Relaxed structures: amorphous SiO2/HfO2 with an oxide layer of 75% Zr and 25% V

Each slab has the added oxide between SiO2 below and HfO2 above. Learned potentials melted, quenched and relaxed it. DFT then relaxed only its middle, for up to 12 steps.

A slab (Hf24O113Si24V2Zr6), relaxed in r2SCAN:
169
Lattice="10.5 0 0 0 10.5 0 0 0 29" pbc="T T F"
O 2.17 0.05 5.045
O 9.89 1.242 5.005
O 4.675 0.869 5.071
O 7.197 1.579 5.248
O 4.207 8.718 5.407
O 5.341 3.475 5.526
Si 0.76 0.581 5.698
Si 3.661 10.243 5.675
Si 5.706 1.906 5.79
O 4.379 6.017 5.785
O 2.787 3.875 5.887
Si 8.631 1.666 5.998
Si 4.265 4.461 6.24
Si 4.683 7.5 6.397
O 0.191 9.733 6.405
O 1.183 1.843 6.623
O 8.65 3.185 6.587
O 0.354 4.46 6.556
O 6.298 7.531 6.659
Si 1.56 3.396 6.835
O 8.454 5.859 6.962
O 8.646 0.603 7.24
Si 9.352 4.511 7.191
O 3.704 10.429 7.301
O 5.608 1.663 7.407
Si 7.62 7.162 7.546
O 8.622 8.437 7.543
Si 9.533 9.768 7.547
O 3.813 7.754 7.753
O 4.452 4.374 7.864
Si 4.726 0.668 8.331
O 2.054 3.38 8.38
O 9.582 4.357 8.787
Si 3.231 4.325 8.965
O 7.079 6.834 9.026
O 2.619 5.816 9.062
Si 3.056 7.366 9.103
O 1.719 8.241 9.075
O 10.107 9.665 9.076
O 3.866 1.548 9.415
O 5.148 10.087 9.498
O 10.051 6.96 9.755
Si 0.321 8.412 9.843
Si 9.72 5.372 10.075
O 3.711 3.903 10.45
Si 4.067 0.363 10.527
O 3.921 7.675 10.462
Si 7.06 6.333 10.559
O 8.287 5.322 10.813
O 5.704 5.487 10.802
O 2.632 10.306 10.934
O 0.292 4.805 11.139
O 6.093 2.919 11.215
Si 5.031 4.138 11.324
O 0.63 8.819 11.393
O 7.178 7.571 11.552
O 4.788 0.744 11.898
O 7.48 0.851 11.872
O 2.484 5.914 11.944
Si 6.122 1.603 12.145
V 3.622 7.22 12.168
Si 1.818 9.617 12.155
O 9.91 1.283 12.507
Si 1.08 5.286 12.469
O 8.825 9.262 12.63
Si 8.666 0.345 12.858
O 4.668 4.104 12.941
Si 7.542 8.287 12.949
O 2.81 8.576 12.931
O 4.922 6.87 12.987
O 1.512 3.903 13.27
O 1.527 0.125 13.388
O 6.335 9.284 13.393
O 0.322 6.253 13.496
O 5.954 1.968 13.76
Zr 0.586 2.109 13.872
Si 5.7 3.574 14.135
O 7.176 4.226 14.082
O 7.915 7.346 14.191
O 8.223 0.525 14.453
O 2.791 6.114 14.66
O 9.474 3.058 14.845
O 2.433 2.122 14.894
Hf 2.895 4.112 14.916
Zr 6.079 10.312 15.039
O 4.161 10.418 15.249
O 4.81 3.769 15.438
Zr 1.06 6.615 15.379
Zr 2.241 10.455 15.431
V 8.265 4.321 15.526
O 0.314 0.979 15.583
O 1.555 8.594 15.835
O 9.417 5.58 15.873
Zr 8.921 1.441 16.198
O 1.433 4.642 16.159
Zr 7.98 7.252 16.187
O 6.433 8.707 16.246
O 6.936 5.406 16.313
O 6.935 0.878 16.62
O 7.896 3.198 16.753
O 9.584 8.213 16.765
O 1.123 6.714 17.684
O 1.952 10.45 17.679
O 9.773 0.344 17.834
O 10.189 3.121 17.95
Hf 0.664 8.676 17.916
O 4.616 6.786 18.044
O 2.309 3.109 18.076
O 4.706 10.341 18.072
O 5.218 3.241 18.193
Hf 1.019 4.772 18.221
Hf 6.12 5.24 18.223
O 7.211 7.075 18.204
Hf 5.863 8.518 18.214
Hf 6.111 1.378 18.409
Hf 1.002 1.578 18.457
O 7.11 9.861 19.015
O 7.575 4.644 19.303
O 7.779 1.766 19.389
O 2.365 8.488 19.37
Hf 3.71 3.276 19.594
Hf 8.986 3.42 19.645
O 2.504 5.074 19.563
Hf 3.443 10.22 19.621
Hf 8.883 10.414 19.636
Hf 3.483 6.815 19.686
O 10.206 8.9 19.723
O 2.422 1.443 19.895
O 10.402 4.833 19.964
O 4.944 5.085 20.049
O 4.929 1.497 20.099
O 10.257 1.544 20.103
O 4.851 8.528 20.077
O 3.808 3.296 21.724
O 9.059 3.29 21.72
O 3.8 6.806 21.728
O 9.052 6.8 21.72
O 3.799 10.303 21.725
O 9.049 10.301 21.718
O 1.086 3.298 21.912
O 6.335 3.298 21.912
O 1.079 6.8 21.919
O 6.327 6.801 21.921
O 1.077 10.301 21.919
O 6.326 10.299 21.92
Hf 10.464 1.55 22.204
Hf 5.214 1.55 22.207
Hf 5.218 5.047 22.208
Hf 10.47 5.045 22.203
Hf 5.212 8.551 22.213
Hf 10.463 8.551 22.205
Hf 2.551 3.298 23.306
Hf 7.803 3.295 23.303
Hf 2.55 6.8 23.309
Hf 7.802 6.798 23.305
Hf 2.547 10.301 23.309
Hf 7.8 10.299 23.305
O 9.092 1.545 23.678
O 1.4 1.553 23.734
O 3.842 1.55 23.681
O 6.652 1.551 23.733
O 1.406 5.047 23.732
O 3.846 5.049 23.677
O 6.658 5.046 23.733
O 9.097 5.044 23.671
O 6.653 8.549 23.735
O 9.093 8.55 23.675
O 1.4 8.55 23.732
O 3.841 8.555 23.685

A slab (Hf24O113Si24V2Zr6), relaxed in r2SCAN:
169
Lattice="10.5 0 0 0 10.5 0 0 0 29" pbc="T T F"
O 2.688 8.373 5.028
O 8.114 7.74 5.125
O 5.634 8.903 5.067
O 0.233 7.231 5.349
O 8.917 5.226 5.36
O 9.83 2.774 5.572
O 2.514 5.866 5.698
Si 4.132 8.754 5.73
O 1.936 1.716 5.848
O 7.098 3.295 5.776
Si 9.237 6.753 5.788
Si 1.753 7.309 5.875
Si 7.04 8.724 5.872
O 4.581 2.198 6.037
O 4.945 4.82 6.018
Si 8.638 3.799 6.073
O 7.721 10.191 6.091
O 3.812 10.216 6.338
O 10.269 0.332 6.444
Si 0.407 1.832 6.399
Si 5.612 3.394 6.441
Si 3.354 1.25 6.549
Si 3.883 5.871 6.593
O 4.424 7.41 6.618
Si 8.854 0.055 7.203
O 9.16 6.843 7.411
O 6.888 8.104 7.393
O 1.863 7.658 7.495
O 8.757 3.938 7.7
O 0.353 2.418 7.938
O 5.71 3.415 8.046
O 3.043 1.366 8.117
O 8.46 1.379 8.053
O 3.432 5.638 8.148
O 9.001 9.326 8.248
Si 8.254 7.881 8.265
Si 9.342 2.672 8.531
Si 2.546 6.866 8.773
O 3.613 7.924 9.405
Si 5.705 2.984 9.596
Si 3.176 1.358 9.752
O 8.016 7.641 9.836
O 6.628 1.693 10.013
O 1.472 6.548 9.953
O 4.227 2.56 10.083
O 9.362 3.009 10.057
O 6.32 4.284 10.321
O 3.735 10.414 10.28
O 1.832 1.676 10.617
Si 3.604 8.857 10.722
O 8.25 10.23 10.749
O 10.279 8.4 10.89
Si 8.693 8.638 10.958
Si 7.36 0.978 11.254
Si 1.044 7.449 11.285
O 2.249 8.518 11.544
Si 9.251 3.294 11.621
O 4.859 8.426 11.678
Si 6.797 4.755 11.788
O 8.433 4.649 11.942
O 6.426 6.288 12.008
O 8.198 2.135 12.11
Si 1.46 2.072 12.172
O 0.23 3.19 12.216
O 8.137 8.294 12.417
O 6.378 0.563 12.502
O 0.731 6.509 12.555
Si 5.18 7.129 12.621
O 3.977 6.065 12.744
O 2.725 2.847 12.816
O 6.02 3.775 12.84
O 0.828 0.736 12.89
Zr 3.877 4.267 13.689
Zr 7.224 9.488 13.666
O 8.789 0.302 13.785
O 5.816 7.85 13.982
Si 10.371 0.167 14.108
Zr 6.648 2.145 14.136
Hf 0.629 5.641 14.371
O 0.091 9.151 14.694
O 4.898 2.789 14.869
O 9.962 4.191 14.855
O 2.357 4.849 14.853
O 5.318 5.476 15.068
O 6.46 0.394 15.249
O 2.842 0.243 15.377
O 0.222 1.132 15.393
O 7.895 8.643 15.403
O 8.719 6.343 15.496
O 7.439 3.259 15.58
Hf 6.756 6.814 15.636
O 0.843 6.628 16.122
V 1.59 0.493 16.317
Zr 9.913 8.144 16.388
Zr 5.506 4.004 16.456
Zr 8.931 4.469 16.551
Hf 6.967 9.809 16.904
O 3.608 3.996 17.158
O 6.912 5.407 17.242
O 6.329 7.915 17.277
O 1.101 9.536 17.29
O 0.309 4.183 17.403
Hf 2.037 5.222 17.467
O 3.414 7.185 17.507
O 8.861 9.701 17.5
O 1.894 1.637 17.581
O 5.689 2.785 18.022
O 9.397 6.857 18.066
O 8.626 3.271 18.334
O 3.732 0.216 18.417
Hf 3.558 2.372 18.749
O 6.663 10.33 18.757
O 2.102 3.82 19.118
V 3.564 7.202 19.142
Hf 0.105 3.183 19.226
O 4.681 5.849 19.243
O 1.771 6.418 19.161
Hf 6.568 6.795 19.155
Hf 1.512 10.25 19.214
O 10.335 1.014 19.328
Hf 6.93 3.055 19.542
O 5.103 8.205 19.597
Hf 8.779 10.174 19.552
Hf 10.28 6.814 19.829
O 10.485 8.915 19.757
Hf 4.921 10.287 19.877
O 7.221 5.034 20.05
O 7.801 8.251 20.048
O 2.665 8.694 20.028
O 2.336 1.413 20.143
O 5.139 1.766 20.087
O 10.256 4.87 20.111
O 7.876 1.448 20.181
O 3.802 3.233 21.714
O 9.053 3.225 21.716
O 3.808 6.725 21.714
O 9.057 6.728 21.713
O 3.807 10.223 21.717
O 9.056 10.225 21.716
O 1.277 3.226 21.911
O 6.527 3.227 21.91
O 1.283 6.729 21.905
O 6.532 6.728 21.913
O 1.28 10.227 21.911
O 6.53 10.226 21.907
Hf 2.393 1.477 22.2
Hf 7.644 1.477 22.2
Hf 2.396 4.978 22.198
Hf 7.644 4.977 22.199
Hf 2.399 8.478 22.2
Hf 7.649 8.477 22.201
Hf 5.056 3.227 23.297
Hf 10.307 3.225 23.3
Hf 5.061 6.726 23.3
Hf 10.314 6.727 23.295
Hf 5.064 10.225 23.298
Hf 10.311 10.224 23.299
O 0.957 1.476 23.727
O 3.767 1.482 23.669
O 6.207 1.475 23.723
O 9.016 1.478 23.673
O 0.957 4.977 23.721
O 3.764 4.98 23.674
O 6.206 4.976 23.724
O 9.017 4.98 23.67
O 0.963 8.475 23.723
O 3.772 8.476 23.674
O 6.213 8.478 23.725
O 9.023 8.478 23.673

A slab (Hf24O113Si24V2Zr6), relaxed in r2SCAN:
169
Lattice="10.5 0 0 0 10.5 0 0 0 29" pbc="T T F"
O 8.064 9.692 5.061
O 6.904 7.275 5.302
O 8.141 2.042 5.502
O 1.685 6.778 5.572
O 9.667 7.594 5.577
O 1.143 9.414 5.566
O 4.306 6.373 5.699
Si 8.178 8.204 5.766
O 1.596 1.596 5.88
O 2.412 4.269 5.94
Si 8.206 0.493 6.056
Si 0.683 7.931 6.1
Si 2.838 5.842 6.226
O 10.346 3.455 6.255
Si 0.858 0.258 6.448
Si 5.647 7.048 6.355
Si 1.409 3.101 6.513
O 9.749 0.4 6.57
Si 8.802 3.103 6.579
O 8.108 4.556 6.754
O 5.395 8.51 7.084
O 6.993 0.261 7.151
O 7.948 8.412 7.387
O 6.148 6.028 7.503
O 0.767 7.976 7.73
O 2.857 6.079 7.82
Si 6.639 9.309 7.819
O 8.52 2.298 7.976
O 1.36 10.481 7.971
O 1.627 2.932 8.1
Si 7.375 5.182 8.071
Si 0.899 9.18 8.821
O 8.259 6.214 8.943
O 6.852 3.969 9.005
Si 3.247 5.49 9.32
Si 8.174 3.047 9.371
O 6.348 9.486 9.375
Si 2.201 2.56 9.55
O 3.065 3.929 9.738
O 9.361 4.113 9.797
O 4.722 5.962 9.788
O 1.826 8.465 9.944
O 10.399 9.972 9.885
O 3.372 1.495 10.036
O 10.496 6.64 10.136
Si 9.191 5.709 10.159
O 0.884 1.994 10.353
O 7.902 2.018 10.567
O 2.403 6.088 10.562
Si 1.327 7.22 10.842
Si 0.508 0.517 11.016
Si 4.718 6.641 11.282
O 4.178 8.168 11.297
Zr 5.926 9.223 11.251
Si 3.317 0.916 11.563
O 8.601 5.923 11.632
O 6.27 7.104 11.555
O 1.959 0.052 11.654
O 4.73 0.241 12.074
O 9.956 0.56 12.212
Si 7.958 2.378 12.154
O 7.712 9.035 12.163
O 6.818 3.608 12.367
O 4.28 5.594 12.431
O 9.292 3.25 12.47
O 1.317 4.054 12.53
O 1.178 7.36 12.459
O 3.324 2.094 12.73
Zr 7.775 7.134 12.914
O 7.501 1.173 13.08
Zr 3.198 4.133 13.199
Si 10.429 4.007 13.315
O 9.484 7.999 13.748
O 10.116 5.555 13.781
Si 0.297 7.053 13.789
Zr 9.026 10.203 13.777
V 6.531 4.121 13.985
O 6.647 5.804 14.092
Hf 4.54 1.027 14.26
O 5.038 3.348 14.319
O 3.311 10.095 14.468
O 7.188 9.13 14.569
O 10.45 3.139 14.716
O 0.33 9.982 14.765
O 7.821 3.483 14.915
O 2.611 4.446 14.983
O 1.123 7.205 15.189
O 8.812 1.029 15.373
Si 9.089 2.584 15.494
O 5.733 0.642 15.845
O 3.338 1.737 15.793
Zr 1.861 10.431 15.851
V 6.564 9.479 16.102
O 5.271 8.455 16.282
Zr 1.942 3.338 16.508
O 0.916 1.592 16.623
Si 0.942 6.623 16.698
O 0.639 5.027 16.769
O 9.233 3.034 17.027
O 7.879 9.048 17.13
O 10.061 7.094 17.456
Hf 4.556 1.443 17.617
O 3.051 9.938 17.576
O 2.176 6.989 17.673
O 6.062 2.639 17.922
O 3.375 3.168 17.897
O 0.522 10.083 18.003
O 5.621 10.188 18.222
Hf 10.11 1.548 18.342
O 5.314 6.727 18.262
Hf 4.456 8.467 18.276
Hf 9.744 4.664 18.401
O 0.9 3.269 18.506
Hf 9.513 8.747 18.487
O 7.892 5.269 18.712
O 8.695 0.217 18.976
O 8.939 2.988 19.417
O 3.345 1.184 19.491
Hf 1.944 10.08 19.54
Hf 6.94 3.256 19.57
Hf 6.683 6.594 19.622
Hf 1.952 6.582 19.735
O 8.092 8.199 19.72
Hf 6.946 10.105 19.739
Hf 2.426 3.019 19.76
O 3.052 8.366 19.78
O 2.939 4.935 19.945
O 0.244 5.408 19.958
O 0.467 8.45 20.042
O 0.739 1.303 20.078
O 5.643 8.482 20.135
O 6.156 1.432 20.225
O 5.843 4.833 20.235
O 1.712 3.171 21.797
O 6.967 3.167 21.805
O 1.716 6.666 21.797
O 6.967 6.661 21.802
O 1.712 10.164 21.797
O 6.961 10.17 21.804
O 4.437 3.167 21.991
O 9.688 3.171 22.002
O 4.44 6.667 21.999
O 9.688 6.67 21.994
O 4.436 10.169 21.999
O 9.682 10.167 21.989
Hf 0.297 1.417 22.277
Hf 5.552 1.419 22.288
Hf 0.303 4.921 22.282
Hf 5.554 4.916 22.285
Hf 0.301 8.42 22.279
Hf 5.55 8.418 22.285
Hf 2.964 3.166 23.381
Hf 8.216 3.168 23.392
Hf 2.964 6.666 23.385
Hf 8.217 6.667 23.387
Hf 2.961 10.167 23.384
Hf 8.215 10.166 23.386
O 1.665 1.417 23.75
O 4.106 1.421 23.809
O 6.918 1.421 23.765
O 9.36 1.413 23.805
O 1.666 4.922 23.76
O 4.108 4.913 23.804
O 6.918 4.917 23.763
O 9.362 4.922 23.81
O 1.669 8.419 23.754
O 4.11 8.416 23.81
O 6.921 8.416 23.756
O 9.363 8.419 23.807

A slab (Hf24O113Si24V2Zr6), relaxed in r2SCAN:
169
Lattice="10.5 0 0 0 10.5 0 0 0 30" pbc="T T F"
O 3.106 8.949 5.477
O 0.48 10.253 5.506
O 5.95 8.423 5.628
O 4.925 0.256 5.957
O 8.492 9.428 6.065
O 8.967 1.576 6.206
Si 4.584 9.181 6.155
Si 1.683 9.349 6.2
O 7.892 6.78 6.303
Si 9.61 0.079 6.384
Si 7.364 8.308 6.472
O 0.907 7.991 6.593
O 6.48 2.259 6.721
O 8.209 4.13 6.896
O 10.202 5.732 7.016
Si 8.014 2.541 7.128
Si 5.309 1.259 7.162
Si 8.597 5.654 7.247
O 3.987 2.076 7.53
O 2.145 10.183 7.512
Si 0.682 6.831 7.672
O 4.511 8.769 7.749
O 10.131 0.107 7.942
O 2.105 6.207 8.043
O 7.072 8.589 8.056
O 5.833 0.377 8.424
Si 1.116 0.447 8.505
O 1.533 2.036 8.49
O 8.243 2.182 8.7
Si 3.064 2.583 8.728
Si 5.747 9.278 8.694
O 3.358 4.165 8.796
O 8.265 6.064 8.797
O 0.012 7.313 9.076
Si 2.675 5.5 9.363
Si 9.141 6.924 9.87
O 1.275 10.44 10.019
O 3.688 1.972 10.137
O 5.513 8.919 10.225
Si 8.353 2.093 10.311
O 1.506 4.795 10.309
O 3.347 6.609 10.33
O 8.498 8.282 10.496
O 9.449 0.945 10.557
O 6.993 1.646 11.042
O 8.831 3.483 11.016
Si 0.424 0.756 11.136
O 9.379 5.989 11.149
O 0.964 2.258 11.287
Si 1.489 3.75 11.556
Si 2.799 7.197 11.747
Si 3.764 2.064 11.772
O 1.342 7.9 11.765
Si 5.405 8.804 11.823
Si 9.306 4.651 12.034
Si 8.109 8.664 12.043
O 2.998 3.498 12.102
O 3.881 8.334 12.187
O 6.658 7.913 12.344
O 7.827 10.206 12.338
O 2.972 0.803 12.412
O 0.37 10.307 12.431
Si 6.623 0.927 12.483
O 5.383 10.264 12.53
O 5.199 2.173 12.576
O 0.388 4.39 12.561
Si 0.398 8.733 12.795
O 2.782 6.041 12.853
O 9.394 8.176 12.935
O 8.665 4.791 13.477
O 7.07 1.479 14.002
O 4.816 4.429 14.028
Zr 3.377 10.124 13.99
V 3.283 5.07 14.239
O 1.171 8.732 14.24
O 2.149 3.854 14.625
O 4.639 8.797 14.678
O 10.143 2.485 14.827
Zr 5.479 2.658 14.843
O 4.067 1.212 14.943
Zr 10.221 4.578 14.917
O 1.805 0.219 15.448
O 9.634 10.24 15.42
O 0.827 6.126 15.483
O 3.485 6.213 15.483
Si 0.591 9.609 15.567
Zr 8.735 1.556 15.686
Zr 2.276 2.183 16.035
O 6.095 5.784 16.059
Hf 5.213 7.579 16.102
O 6.942 2.784 16.236
O 8.863 4.807 16.237
O 4.041 3.167 16.481
O 0.921 3.631 16.856
O 0.745 8.644 16.856
Hf 1.93 6.759 16.958
O 6.73 8.408 16.994
Hf 7.162 4.728 17.213
O 3.641 8.011 17.31
O 9.595 1.924 17.469
O 2.361 1.711 17.928
O 2.93 5.446 18.137
V 0.156 3.094 18.37
Zr 3.641 3.524 18.492
O 5.57 4.265 18.603
O 8.957 9.905 18.57
O 7.418 6.182 18.671
O 0.819 6.843 18.728
O 9.452 4.208 18.767
O 5.584 10.016 18.777
Hf 7.256 8.524 18.883
O 2.039 9.782 18.912
Hf 0.143 8.8 18.974
Hf 3.892 8.769 19.221
O 1.676 3.63 19.358
O 5.593 7.597 19.704
O 0.189 1.735 19.763
O 9.052 7.711 19.795
O 7.339 1.863 19.903
O 3.989 2.001 19.895
Hf 2.138 0.938 20.023
Hf 5.647 5.641 20.117
Hf 2.034 5.701 20.11
Hf 8.995 5.756 20.146
Hf 8.926 0.722 20.171
Hf 5.673 0.853 20.241
O 3.013 7.4 20.247
O 3.848 4.733 20.595
O 0.189 9.881 20.685
O 7.307 9.873 20.694
O 3.793 10.144 20.736
O 7.326 4.805 20.78
O 0.243 5.096 20.814
O 2.028 0.696 22.333
O 5.529 0.696 22.337
O 9.029 0.697 22.337
O 2.03 5.948 22.343
O 5.529 5.944 22.34
O 9.032 5.948 22.339
O 2.032 3.421 22.532
O 5.531 3.417 22.534
O 9.032 3.421 22.537
O 2.032 8.669 22.535
O 5.532 8.667 22.531
O 9.03 8.669 22.533
Hf 0.282 4.536 22.824
Hf 3.782 4.534 22.822
Hf 7.282 4.533 22.822
Hf 0.28 9.784 22.818
Hf 3.783 9.782 22.817
Hf 7.282 9.783 22.82
Hf 2.031 1.946 23.919
Hf 5.531 1.945 23.923
Hf 9.031 1.945 23.923
Hf 2.03 7.198 23.927
Hf 5.531 7.196 23.924
Hf 9.03 7.197 23.924
O 3.781 0.65 24.288
O 7.282 0.649 24.294
O 0.281 0.65 24.29
O 0.284 3.091 24.347
O 3.781 3.091 24.347
O 7.28 3.091 24.349
O 0.28 5.902 24.298
O 3.783 5.901 24.295
O 7.282 5.901 24.293
O 0.28 8.344 24.347
O 3.782 8.343 24.348
O 7.279 8.342 24.348

A slab (Hf24O113Si24V2Zr6), relaxed in r2SCAN:
169
Lattice="10.5 0 0 0 10.5 0 0 0 29" pbc="T T F"
O 5.563 3.87 5.003
O 8.309 4.967 5.017
O 2.836 3.386 5.237
O 0.028 6.51 5.276
O 0.514 9.245 5.392
O 0.252 3.848 5.5
O 1.137 1.319 5.695
Si 7.028 4.199 5.705
Si 9.777 5.136 5.739
O 6.629 0.207 5.897
O 9.182 0.542 5.916
O 7.637 2.713 5.913
Si 4.324 3.213 5.879
O 4.456 1.588 6.008
Si 1.472 2.885 5.973
Si 0.607 7.782 6.107
O 4.326 9.26 6.056
Si 0.201 0.11 6.228
Si 5.103 0.162 6.449
Si 7.81 1.194 6.413
O 2.194 7.564 6.425
O 6.644 5.121 7
Si 3.623 8.075 6.995
O 4.559 6.758 7.209
O 4.365 4.037 7.301
O 9.522 5.233 7.326
O 10.154 7.907 7.43
O 1.792 2.909 7.565
Si 5.218 5.362 7.768
O 0.399 10.289 7.849
O 7.838 1.337 8.014
O 5.194 0.178 8.057
O 10.037 2.039 8.236
O 3.38 8.829 8.421
Si 10.381 8.952 8.662
Si 0.828 2.771 8.831
Si 9.041 0.971 9.015
Si 9.649 5.172 8.97
Si 4.67 9.537 9.13
O 0.428 4.254 9.335
O 5.268 5.626 9.342
O 9.081 9.801 9.252
O 5.739 8.321 9.486
O 8.314 4.637 9.74
O 9.949 6.533 9.824
O 0.919 8.533 9.805
O 1.298 1.904 10.122
Si 5.521 6.93 10.307
O 9.18 1.562 10.534
O 4.201 10.157 10.513
Si 0.391 7.39 10.834
Si 7.477 4.91 11.116
O 6.85 6.448 11.128
O 6.293 3.832 11.191
Si 0.165 1.61 11.269
O 4.232 7.121 11.265
O 1.617 6.617 11.511
O 0.315 0.142 11.924
O 9.949 8.102 11.941
Si 4.475 0.281 11.968
O 6.071 0.716 12.008
O 3.647 1.657 12.008
Zr 4.656 3.327 12.185
O 3.406 4.83 12.231
Si 3.082 6.4 12.181
O 0.247 2.793 12.361
O 8.325 4.903 12.557
Si 9.887 9.553 12.687
O 8.308 9.979 12.815
Si 7.242 0.68 13.124
O 8.073 2.064 13.178
O 4.157 9.785 13.184
Zr 9.429 3.302 13.714
O 3.148 7.067 13.663
O 5.475 3.139 13.902
O 6.125 7.52 13.965
O 10.493 9.378 14.16
Zr 7.585 6.142 14.273
Zr 4.457 8.31 14.451
O 6.517 0.545 14.585
O 9.098 4.747 15.104
O 6.308 5.127 15.33
O 8.568 7.441 15.319
O 8.974 0.714 15.445
Si 5.679 3.629 15.424
O 2.636 1.358 15.498
O 0.101 2.616 15.46
O 1.245 5.458 15.5
Zr 9.448 9.092 15.801
V 7.483 0.853 16.118
O 6.875 2.72 16.145
O 4.271 3.551 16.165
V 1.412 1.721 16.424
O 3.708 8.047 16.403
O 7.334 9.59 16.482
Hf 10.475 4.414 16.592
Hf 2.02 6.797 16.645
O 0.483 8.209 16.676
O 1.746 3.16 17.392
O 1.36 0.465 17.671
O 8.073 1.369 17.782
O 3.022 5.523 17.92
O 8.944 4.189 18.029
O 0.456 5.918 17.996
Hf 3.798 3.518 18.089
O 9.209 9.67 18.107
O 5.387 2.139 18.211
O 5.646 4.574 18.176
O 5.481 9.905 18.314
Hf 7.161 3.196 18.416
Hf 7.277 8.746 18.374
O 5.849 7.345 18.587
O 2.062 7.871 18.587
Zr 4.039 8.42 18.629
O 8.637 7.236 18.758
Hf 0.035 8.23 18.751
O 3.363 1.878 19.483
Hf 8.912 0.679 19.653
Hf 1.678 0.823 19.706
Hf 5.228 0.841 19.69
Hf 9.335 5.491 19.654
Hf 1.998 5.949 19.75
O 0.014 1.814 19.753
Hf 5.416 5.731 19.756
O 7.212 1.865 20.017
O 3.783 4.462 20.116
O 7.341 4.695 20.105
O 3.846 7.034 20.11
O 0.308 9.741 20.127
O 7.405 9.661 20.13
O 3.658 9.857 20.085
O 0.482 4.469 20.203
O 0.26 6.985 20.288
O 2.035 0.392 21.805
O 5.54 0.389 21.804
O 9.038 0.393 21.805
O 2.044 5.642 21.819
O 5.543 5.641 21.819
O 9.045 5.646 21.825
O 2.039 3.115 22.01
O 5.542 3.114 22.007
O 9.041 3.118 22.013
O 2.043 8.362 22.002
O 5.541 8.36 22.003
O 9.042 8.365 22.011
Hf 0.292 4.233 22.306
Hf 3.791 4.23 22.299
Hf 7.291 4.232 22.304
Hf 0.293 9.48 22.287
Hf 3.792 9.478 22.285
Hf 7.29 9.478 22.289
Hf 2.038 1.64 23.393
Hf 5.539 1.64 23.392
Hf 9.038 1.64 23.394
Hf 2.045 6.896 23.4
Hf 5.542 6.894 23.401
Hf 9.044 6.897 23.407
O 0.287 0.345 23.762
O 3.79 0.347 23.756
O 7.288 0.345 23.761
O 0.289 2.787 23.828
O 3.789 2.788 23.822
O 7.288 2.787 23.826
O 0.299 5.599 23.782
O 3.795 5.599 23.773
O 7.292 5.599 23.779
O 0.296 8.043 23.821
O 3.793 8.044 23.821
O 7.29 8.042 23.822
